Relaxed point defects in Ba3Y2WO9 (Immm)

Each is one defect in a periodic cell, named by the atoms that it adds and removes. Nearby atoms may have rearranged, and its site needn't be the most stable one. Unless it was free, the lattice is the bulk crystal's, which may come from another functional.

W in place of one O atom (Ba12O35W5Y8, charge +4), loosely relaxed in r2SCAN:
60
Lattice="-3.0163 -4.2731 9.0445 3.0163 4.2731 9.0445 -6.0325 8.5462 0" pbc="T T T"
Y -3.04 4.278 0.029
O -6.105 6.165 2.942
Ba -3.009 6.49 2.923
Ba -2.966 2.045 2.996
O 0.069 2.362 3.084
Y -0.003 0.046 3.179
O -4.561 4.334 4.086
O -1.432 4.154 4.38
O -1.631 0.097 4.765
O -4.625 8.388 5.002
O -3.249 1.936 5.906
W -3.067 0.031 6.036
Ba -0.015 2.217 5.989
Y -3.018 4.219 5.965
O -2.929 6.585 6.036
W -3.044 8.482 5.969
Ba -6.101 6.302 6.132
O -7.402 4.193 7.247
O -4.474 -0.083 7.399
O -1.772 0.261 7.477
O -1.479 3.97 7.462
O -4.493 4.358 7.467
O 1.614 4.444 7.529
O -1.78 8.666 7.605
O -4.843 10.019 8.385
W -3.437 8.881 8.692
O -6.459 6.489 8.914
Ba -3.182 -2.031 9.023
Y 0.038 4.265 9.047
Y -0.362 -0.049 9.126
Ba -3.217 2.198 9.06
Y -5.974 4.353 9.057
Ba -2.879 5.872 9.085
O -0.183 6.372 9.145
O -5.967 2.138 9.156
Ba -2.706 11.637 9.178
O -2.03 8.611 10.208
O -4.434 8.331 10.37
O -1.495 3.816 10.593
O -4.474 4.422 10.649
O -4.444 -0.069 10.709
O -1.734 0.225 10.723
O 1.503 4.284 10.705
O -7.362 4.351 10.93
Ba -6.019 6.393 11.968
O -2.837 6.618 11.972
W -3.013 8.53 11.993
W -3.091 0.037 12.115
Y -2.979 4.222 12.142
O -3.25 1.938 12.228
Ba 0.026 2.225 12.151
O -4.453 8.467 13.162
O -1.686 0.088 13.424
O -1.351 4.15 13.697
O -4.473 4.319 13.925
Y -0.021 -0.011 14.984
O -6.169 6.139 14.973
Ba -2.994 2.082 15.133
O 0.111 2.364 15.053
Ba -3.047 6.417 15.195

W in place of one O atom (Ba12O35W5Y8, charge +8), loosely relaxed in r2SCAN:
60
Lattice="-3.0163 -4.2731 9.0445 3.0163 4.2731 9.0445 -6.0325 8.5462 0" pbc="T T T"
Ba -2.982 2.174 2.823
Ba -2.952 6.341 2.785
O -5.971 6.12 3.011
Y 0.013 0.02 3.098
O 0.09 2.378 3.198
O -4.525 4.158 4.283
O -1.352 4.359 4.327
O -1.316 -0.032 5.13
O -3.468 10.128 5.593
O -3.104 1.913 5.729
Ba -5.747 5.684 5.664
O -3.281 6.798 5.661
W -3.325 0.134 5.909
Y -2.916 4.228 5.931
Ba 0.091 2.51 6.054
W -2.781 8.51 6.052
O -2.556 -1.691 6.401
W -0.875 -0.678 6.912
O -5.171 8.404 6.865
O -4.564 0.043 7.19
O -7.441 3.975 7.293
O -1.425 4.266 7.399
O 1.65 4.324 7.447
O -4.424 4.386 7.438
O -1.772 0.606 7.735
O -2.026 8.603 7.663
O -6.63 6.675 8.282
O 0.045 6.457 8.906
Y -6.045 4.309 9
Y 0.068 4.251 9.049
Y -6.007 0.023 9.082
O -5.852 2.164 9.063
Ba -2.83 6.146 9.072
Ba -2.921 10.934 9.137
O 0.425 2.079 9.151
Ba -3.107 2.386 9.183
Ba -3.188 -2.235 9.275
Y -5.883 8.661 9.422
O -4.164 8.197 10.52
O -4.273 -0.061 10.617
O -1.518 4.238 10.583
O -4.562 4.593 10.614
O -7.512 4.41 10.704
O -1.513 8.51 10.669
O -1.495 -0.032 10.774
O 1.501 4.375 10.813
Ba 0.033 2.204 11.93
W -2.921 8.415 11.929
O -3.065 1.967 11.985
Y -3.04 4.274 12.026
Ba -6.008 6.442 12.016
W -2.977 0.048 12.067
O -2.84 6.542 12.188
O -4.37 8.484 13.255
O -1.606 0.206 13.438
O -1.24 3.975 13.53
O -4.365 4.296 14.026
Y 0.073 0.17 14.997
Ba -2.989 6.558 15.115
Ba -2.981 1.911 15.164

W in place of one O atom (Ba12O35W5Y8, charge -2), loosely relaxed in r2SCAN:
60
Lattice="-3.0163 -4.2731 9.0445 3.0163 4.2731 9.0445 -6.0325 8.5462 0" pbc="T T T"
O -0.085 2.402 2.942
O -5.977 6.146 2.948
Ba -2.988 2.125 2.954
Ba -3.019 6.393 2.968
Y -5.941 8.534 3.041
O -4.605 4.176 4.261
O -1.368 4.373 4.339
O -1.466 -0.047 4.739
O -2.816 1.979 5.94
W -3.303 8.545 5.891
W -2.979 0.02 6.01
Ba 0.016 2.815 6.023
Y -3.035 4.252 5.964
Ba -6.021 5.722 6.041
O -3.087 6.524 5.963
W -5.739 8.541 5.978
O -1.516 -0.041 7.344
O -4.641 3.883 7.346
O 1.436 4.511 7.398
O -1.501 8.477 7.393
O -4.265 0.101 7.493
O -7.698 4.226 7.611
O -1.646 4.427 7.614
O -4.359 8.553 7.57
Ba -2.932 2.222 8.942
Ba -3.018 10.679 8.931
Ba -3.055 -2.219 8.963
Y -0.024 -0.014 9.043
Ba -3.047 6.403 8.958
O -0.059 2.138 9.097
Y -6.013 4.202 9.116
Y 0.018 4.325 9.119
O -5.96 6.389 9.077
O -6.389 2.079 9.321
O 0.211 6.479 9.272
O -4.167 4.155 10.309
O 1.731 4.175 10.512
O -1.695 0.047 10.582
O -1.711 8.333 10.601
O -4.413 0.21 10.672
O -4.452 8.53 10.675
O -1.254 4.335 10.922
O -7.199 4.385 10.985
W -3.028 0.052 11.963
Ba 0.02 2.197 11.963
Ba -6.013 6.451 12.021
W -3.016 8.496 11.965
O -2.935 2 12.146
Y -3.052 4.274 12.084
O -3.131 6.539 12.105
O -1.571 0.009 13.291
O -4.952 4.25 13.447
O -4.397 8.523 13.385
O -1.402 4.327 13.819
Y -0.021 0.021 14.999
O 0.025 2.322 15.003
O -6.026 6.282 15.017
Ba -3.165 2.212 15.128
Ba -3.19 6.314 15.098
Y -3.018 4.292 18.004

W in place of one O atom (Ba12O35W5Y8, charge +3, atomic moments summing to 0.7 μB), loosely relaxed in r2SCAN:
60
Lattice="-3.0163 -4.2731 9.0445 3.0163 4.2731 9.0445 -6.0325 8.5462 0" pbc="T T T"
Ba -3.005 2.128 3.038
O 0.113 2.379 2.981
Y -0.03 0.007 3.096
Ba -3.06 6.509 3.055
O -5.983 6.282 3.244
O -1.332 4.263 4.353
O -4.689 4.307 4.468
O -4.195 8.581 4.643
O -1.473 0.321 5.06
Ba 0.74 2.334 5.641
O -3.271 2.061 5.83
Y -3.015 4.298 6.004
W -3.266 -0.098 6.069
O -2.914 6.594 6.069
W -2.892 8.541 6.104
Ba -5.945 6.466 6.154
W -1.66 1.44 6.861
O -4.627 -0.143 7.326
O -1.436 3.377 7.324
O -7.357 4.505 7.368
O -4.428 8.674 7.364
O 1.615 4.098 7.545
O -1.618 -0.322 7.604
O -1.769 8.535 7.624
O -4.277 4.435 7.687
O -0.216 6.322 8.866
O -6.081 2.101 8.969
Y -0.034 4.234 9.031
Ba -2.963 -2.232 9.124
Y -6.02 4.334 9.085
Ba -3.036 6.42 9.122
Y -0.051 8.494 9.109
Y -5.93 8.567 9.138
Ba -2.837 10.778 9.077
O -5.891 6.543 9.277
Ba -3.356 2.291 9.358
O -1.713 4.1 10.432
O -7.742 4.293 10.514
O -4.359 -0.046 10.64
O -4.293 8.831 10.633
O -1.6 0.213 10.665
O 1.295 4.151 10.793
O -1.577 8.61 10.798
O -4.756 4.231 10.902
W -3 0.067 12.014
Ba -5.948 6.387 11.987
O -3.021 6.671 12.019
O -3.122 1.981 12.126
Ba -0.053 2.157 12.107
Y -3.027 4.342 12.115
W -2.996 8.627 12.113
O -1.576 0.129 13.342
O -4.45 8.51 13.326
O -1.315 4.295 13.543
O -4.418 4.234 13.964
O -0.021 2.288 14.882
Ba -3.006 2.067 15.052
O -5.781 6.224 15.057
Y -5.904 8.634 15.06
Ba -3.027 6.538 15.181

W in place of one O atom (Ba12O35W5Y8, charge +5, atomic moments summing to 0.9 μB), loosely relaxed in r2SCAN:
60
Lattice="-3.0163 -4.2731 9.0445 3.0163 4.2731 9.0445 -6.0325 8.5462 0" pbc="T T T"
O -6.085 6.152 2.947
Ba -2.995 6.491 2.875
Ba -2.932 2.053 2.984
O 0.047 2.354 3.098
Y 0.003 0.042 3.171
O -4.556 4.336 4.167
O -1.441 4.174 4.379
O -1.629 0.073 4.76
O -4.53 8.349 4.977
O -3.246 1.936 5.876
W -2.971 8.505 5.937
W -3.079 0.03 6.012
Ba -0.021 2.211 5.972
Y -2.988 4.228 5.981
Ba -6.113 6.318 6.152
O -2.846 6.632 6.167
O -7.395 4.215 7.247
O -4.501 -0.069 7.379
O -1.798 0.251 7.46
O -1.463 3.92 7.463
O -4.49 4.328 7.453
O 1.619 4.443 7.511
O -1.924 8.779 7.676
O -4.844 10.005 8.407
O -6.431 6.511 8.904
W -3.493 8.872 8.876
Ba -3.175 -2.035 9.027
Ba -3.216 2.205 9.04
Y 0.053 4.258 9.04
Y -0.421 -0.019 9.103
O -5.995 2.148 9.149
Y -5.954 4.373 9.052
Ba -2.851 5.846 9.052
O -0.206 6.375 9.095
Y -0.027 8.551 9.055
Ba -2.697 11.63 9.133
O -2.043 8.577 10.256
O -4.496 8.355 10.457
O -1.48 3.786 10.577
O -4.478 4.428 10.648
O -4.478 -0.078 10.708
O -1.77 0.202 10.708
O 1.53 4.285 10.691
O -7.38 4.362 10.885
Ba -6.037 6.396 11.932
O -2.827 6.624 11.985
W -3.102 0.03 12.109
Ba 0.037 2.213 12.137
Y -2.95 4.212 12.092
W -2.981 8.523 12.082
O -3.257 1.933 12.209
O -4.422 8.458 13.224
O -1.681 0.081 13.404
O -1.383 4.146 13.697
O -4.55 4.297 13.841
Y -0.012 -0.004 14.972
O 0.094 2.357 15.039
O -6.169 6.13 14.981
Ba -2.939 2.053 15.112
Ba -3.011 6.471 15.196

W in place of one O atom (Ba12O35W5Y8, charge +7, atomic moments summing to 0.9 μB), loosely relaxed in r2SCAN:
60
Lattice="-3.0163 -4.2731 9.0445 3.0163 4.2731 9.0445 -6.0325 8.5462 0" pbc="T T T"
Ba -2.928 6.346 2.799
Ba -2.98 2.156 2.851
O -5.956 6.117 2.992
Y -6.008 8.578 3.089
O 0.095 2.383 3.2
O -4.52 4.158 4.267
O -1.342 4.367 4.325
O -1.279 -0.091 5.014
O -3.48 10.173 5.606
O -3.058 1.943 5.728
Ba -5.751 5.688 5.685
O -3.288 6.76 5.699
Y -2.91 4.245 5.925
W -3.28 0.162 5.976
Ba 0.068 2.487 6.057
W -2.879 8.513 6.07
O -2.592 -1.773 6.369
W -0.98 -0.675 6.844
O -5.196 8.41 6.79
O -4.579 0.052 7.224
O -7.439 3.927 7.295
O -4.427 4.337 7.431
O -1.426 4.276 7.405
O 1.641 4.326 7.449
O -2.047 8.618 7.641
O -1.739 0.636 7.805
O -6.64 6.684 8.248
O 0.026 6.46 8.908
Y -6.04 4.332 8.992
Y -5.992 0.028 9.086
O -5.88 2.173 9.114
Y 0.071 4.25 9.052
Ba -2.825 6.153 9.083
Ba -2.911 10.937 9.14
O 0.46 2.087 9.182
Ba -3.118 2.401 9.181
Ba -3.173 -2.222 9.261
Y -5.889 8.655 9.366
O -4.183 8.186 10.53
O -4.268 -0.061 10.618
O -1.511 4.251 10.592
O -4.533 4.578 10.614
O -7.478 4.432 10.708
O -1.526 8.487 10.653
O -1.48 -0.036 10.782
O 1.527 4.402 10.786
W -2.921 8.419 11.929
O -3.056 1.971 11.983
Ba 0.058 2.221 11.963
Ba -5.976 6.435 12.025
W -2.958 0.048 12.067
Y -3.012 4.268 12.059
O -2.857 6.538 12.201
O -4.369 8.49 13.258
O -1.607 0.211 13.446
O -1.212 3.983 13.564
O -4.494 4.287 13.982
Y 0.073 0.141 15.002
Ba -2.984 6.521 15.101
Ba -2.961 1.947 15.163

W in place of one O atom (Ba12O35W5Y8, charge -1, atomic moments summing to 0.9 μB), loosely relaxed in r2SCAN:
60
Lattice="-3.0163 -4.2731 9.0445 3.0163 4.2731 9.0445 -6.0325 8.5462 0" pbc="T T T"
Ba -3.023 2.139 2.952
O -0.127 2.403 2.975
O -5.952 6.144 2.958
Ba -3.03 6.404 2.96
Y -5.954 8.575 3.028
O -4.603 4.192 4.258
O -1.382 4.399 4.343
O -1.432 -0.118 4.743
O -2.788 1.926 5.888
W -3.293 8.507 5.887
W -2.989 0.004 6.042
Ba -0.027 2.838 6.007
Y -3.053 4.247 5.963
O -3.089 6.518 5.998
W -5.717 8.558 6.004
Ba -6.016 5.752 6.079
O -4.658 3.841 7.319
O -1.51 -0.04 7.351
O 1.415 4.514 7.363
O -1.504 8.473 7.372
O -4.238 0.123 7.491
O -7.687 4.231 7.594
O -1.659 4.427 7.602
O -4.353 8.64 7.576
Ba -3.037 10.689 8.945
Ba -3.045 -2.247 8.981
Ba -2.925 2.24 8.976
O -5.861 6.388 8.997
Ba -3.073 6.398 8.968
Y -0.022 -0.014 9.066
O -0.113 2.14 9.089
Y -6.005 4.201 9.112
Y 0.012 4.333 9.11
O -6.406 2.077 9.337
O 0.277 6.488 9.282
O -4.173 4.158 10.32
O 1.75 4.122 10.48
O -1.711 -0.008 10.583
O -1.731 8.32 10.593
O -4.409 0.206 10.671
O -4.454 8.536 10.695
O -1.257 4.353 10.912
O -7.215 4.438 10.957
W -3.038 0.062 11.961
Ba 0.041 2.213 11.976
Ba -6.013 6.447 12.041
W -3.017 8.508 11.972
O -2.919 1.99 12.137
Y -3.046 4.279 12.083
O -3.135 6.551 12.145
O -1.577 0.002 13.288
O -4.384 8.551 13.399
O -4.948 4.215 13.453
O -1.387 4.298 13.818
Y -0.023 -0.004 14.997
O 0.028 2.346 15.017
O -6.005 6.26 14.989
Ba -3.164 2.207 15.109
Ba -3.201 6.318 15.088
Y -3.045 4.293 18.006

W in place of one Y atom (Ba12O36W5Y7, charge +3), relaxed in r2SCAN:
60
Lattice="-3.0163 -4.2731 9.0445 3.0163 4.2731 9.0445 -6.0325 8.5462 0" pbc="T T T"
Ba -3.028 2.134 3.02
O -5.963 6.216 3.042
Ba -3.016 6.467 2.95
Y -0.024 -0.016 3.056
O -0.11 2.325 3.064
O -4.635 4.232 4.358
O -1.365 4.359 4.38
O -1.655 -0.087 4.667
O -4.418 8.586 4.69
W -3.018 -0.001 6.048
O -2.91 1.947 5.984
Ba 0.008 2.138 6.027
Y -2.996 4.288 5.992
O -3.09 6.602 6.006
W -3.018 8.545 6.036
Ba -6.037 6.351 6.098
O -4.396 0.022 7.403
O -1.641 -0.022 7.404
O -1.654 8.439 7.418
O -4.382 8.653 7.418
O -4.471 4.177 7.471
O -7.598 4.365 7.472
O 1.359 4.204 7.651
O -1.362 4.34 7.65
Ba -2.941 -2.204 9.046
Y 0.005 0.047 9.046
O -6.156 2.045 9.048
Ba -3.096 2.201 9.046
O -0.108 2.346 9.046
Y -6.034 4.273 9.046
W -0.002 4.273 9.046
O 0.104 6.2 9.045
Ba -3.098 6.371 9.046
O -5.913 6.5 9.044
Y -0.009 8.499 9.046
Ba -2.939 10.719 9.046
O 1.359 4.205 10.442
O -1.363 4.34 10.441
O -4.471 4.179 10.62
O -7.597 4.368 10.62
O -4.396 0.02 10.688
O -1.641 -0.024 10.689
O -1.655 8.438 10.674
O -4.382 8.652 10.673
W -3.018 -0.001 12.045
Ba -6.036 6.351 11.994
O -2.911 1.947 12.106
Ba 0.008 2.138 12.065
Y -2.996 4.288 12.1
O -3.089 6.602 12.089
W -3.018 8.545 12.055
O -1.656 -0.087 13.425
O -4.418 8.587 13.403
O -4.635 4.231 13.734
O -1.365 4.358 13.712
Y -0.025 -0.016 15.036
O -0.11 2.325 15.03
O -5.964 6.215 15.048
Ba -3.029 2.133 15.071
Ba -3.016 6.467 15.142

W in place of one O atom (Ba12O35W5Y8, charge +1, atomic moments summing to 2.7 μB), loosely relaxed in r2SCAN:
60
Lattice="-3.0162 -4.2731 9.0446 3.0162 4.2731 9.0446 -6.0325 8.5462 0" pbc="T T T"
Ba -3.013 2.024 2.934
Ba -2.978 6.456 2.905
O -5.922 6.212 3.042
O -0.033 2.337 3.057
Y 0.01 0.035 3.196
O -4.651 4.17 4.214
O -1.465 4.244 4.268
O -1.669 -0.01 4.696
O -4.76 8.609 5.173
O -3.146 6.573 5.758
Y -3.047 4.289 5.909
W -3.024 0.004 6.032
O -2.969 1.937 6.009
W -3.09 8.543 6.028
Ba -0.039 2.281 6.149
Ba -6.063 6.329 6.153
O -1.68 -0.07 7.432
O -4.375 0.009 7.435
O -4.506 4.162 7.443
O -7.525 4.293 7.374
O -1.497 4.394 7.383
O -1.505 8.449 7.396
O 1.564 4.341 7.465
W -3.116 8.551 8.63
O -0.097 2.102 8.867
O -5.942 6.445 8.934
Ba -3.075 -2.123 9.029
Ba -3.061 2.148 9.03
Y -6.048 4.273 9.05
Y 0.003 4.261 9.05
Y -5.978 -0.013 9.054
Y -0.145 0.002 9.092
O -6.147 2.106 9.072
Ba -3.033 5.743 9.119
Ba -2.991 11.358 9.126
O 0.17 6.417 9.209
O -4.296 8.643 10.402
O -1.763 8.487 10.46
O -4.311 0.088 10.616
O -1.611 -0.024 10.727
O -4.505 4.168 10.652
O -1.505 4.2 10.696
O 1.507 4.212 10.74
O -7.479 4.379 10.789
Ba -0.02 2.242 12
Ba -5.996 6.378 11.978
O -3.127 6.61 12.028
W -3.017 8.55 11.997
W -3.038 -0.002 12.079
O -2.998 1.93 12.167
Y -3.05 4.234 12.213
O -4.513 8.624 13.15
O -1.704 -0.025 13.434
O -4.543 4.219 13.837
O -1.399 4.343 13.759
O -5.981 6.249 14.822
Y -0.014 -0.006 14.946
O -0.044 2.341 14.966
Ba -3.049 2.102 15.153
Ba -3.076 6.39 15.204

W in place of one Ba atom (Ba11O36W5Y8, charge +4), loosely relaxed in r2SCAN:
60
Lattice="-3.0162 -4.2731 9.0446 3.0162 4.2731 9.0446 -6.0325 8.5462 0" pbc="T T T"
O -1.172 0.844 1.296
Ba -3.066 2.164 2.956
O -6.304 6.208 2.978
Y -5.944 8.602 2.971
Ba -3.023 6.41 3.059
O 0.322 2.342 3.28
O -1.488 4.147 4.143
O -4.697 4.418 4.349
O -1.735 0.22 4.529
O -4.463 8.435 4.726
Ba -5.962 6.346 5.941
O -2.834 6.626 5.934
W -2.906 -0.062 5.955
Ba -0.034 2.083 6.019
Y -3.039 4.262 6.028
W -3.062 8.533 6.056
O -3.249 1.864 6.165
O -1.502 0.133 7.26
O -1.321 4.169 7.34
O -7.42 3.865 7.376
O -1.641 8.679 7.418
O -4.495 4.733 7.504
O -4.384 8.287 7.47
O -4.138 -0.636 7.702
W -3.774 -2.057 9.045
O -2.012 -2.046 9.044
Y -0.036 -0.001 9.045
Ba -2.947 2.042 9.046
O 0.347 2.058 9.045
Y -6.03 4.171 9.045
Y 0.004 4.246 9.046
Ba -2.927 6.343 9.044
O -0.007 6.473 9.046
Y -0.089 8.611 9.044
Ba -2.945 10.651 9.045
O -5.506 2.089 9.052
O -4.138 -0.637 10.388
O -4.49 4.735 10.583
O -4.386 8.288 10.623
O -7.413 3.877 10.722
O -1.643 8.677 10.67
O -1.502 0.133 10.831
O -1.317 4.169 10.754
O -3.249 1.864 11.926
W -3.061 8.532 12.034
W -2.904 -0.062 12.136
Ba -0.034 2.082 12.072
Y -3.038 4.261 12.061
Ba -5.963 6.344 12.147
O -2.834 6.626 12.157
O -4.46 8.436 13.368
O -1.734 0.22 13.562
O -4.699 4.418 13.739
O -1.489 4.147 13.948
O 0.323 2.341 14.811
Ba -3.024 6.411 15.03
Ba -3.067 2.164 15.133
O -6.306 6.207 15.112
Y -5.944 8.602 15.12
O -1.174 0.846 16.793

W in place of one Ba atom (Ba11O36W5Y8, charge +3, atomic moments summing to 0.9 μB), loosely relaxed in r2SCAN:
60
Lattice="-3.0162 -4.2731 9.0446 3.0162 4.2731 9.0446 -6.0325 8.5462 0" pbc="T T T"
O -1.201 0.716 1.302
Ba -3.038 2.133 2.979
O -6.305 6.2 2.967
Y -5.974 8.601 2.97
Ba -3.029 6.412 3.066
O 0.311 2.334 3.271
O -1.483 4.164 4.18
O -4.697 4.434 4.352
O -1.726 0.194 4.556
O -4.456 8.428 4.737
Ba -5.996 6.357 5.933
O -2.81 6.627 5.933
W -2.949 -0.065 6.008
Ba -0.059 2.094 5.999
Y -3.049 4.274 6.031
O -3.247 1.889 6.149
W -3.059 8.529 6.064
O -1.487 0.147 7.265
O -7.405 3.873 7.356
O -1.347 4.186 7.358
O -1.626 8.68 7.426
O -4.505 4.771 7.512
O -4.369 8.273 7.478
O -4.121 -0.568 7.634
W -3.763 -2.107 9.045
O -1.993 -2.052 9.044
Y -0.051 -0.019 9.045
Y -6.08 0.075 9.045
Ba -2.931 2.047 9.045
O 0.326 2.037 9.045
O -5.505 2.112 9.049
Y -6.046 4.192 9.045
Y 0.018 4.223 9.045
Ba -2.905 6.343 9.045
O 0.083 6.483 9.045
Ba -2.965 10.68 9.045
O -4.121 -0.569 10.457
O -4.503 4.772 10.577
O -4.37 8.274 10.614
O -7.402 3.878 10.738
O -1.345 4.186 10.734
O -1.627 8.679 10.663
O -1.487 0.147 10.825
O -3.247 1.889 11.942
W -3.059 8.529 12.027
W -2.949 -0.065 12.082
Ba -0.059 2.094 12.091
Y -3.049 4.274 12.059
Ba -5.997 6.356 12.156
O -2.811 6.627 12.158
O -4.455 8.428 13.356
O -1.725 0.194 13.534
O -4.698 4.434 13.738
O -1.484 4.164 13.911
O 0.312 2.334 14.82
Ba -3.029 6.412 15.023
Ba -3.037 2.133 15.112
O -6.306 6.2 15.123
Y -5.974 8.601 15.12
O -1.202 0.716 16.788
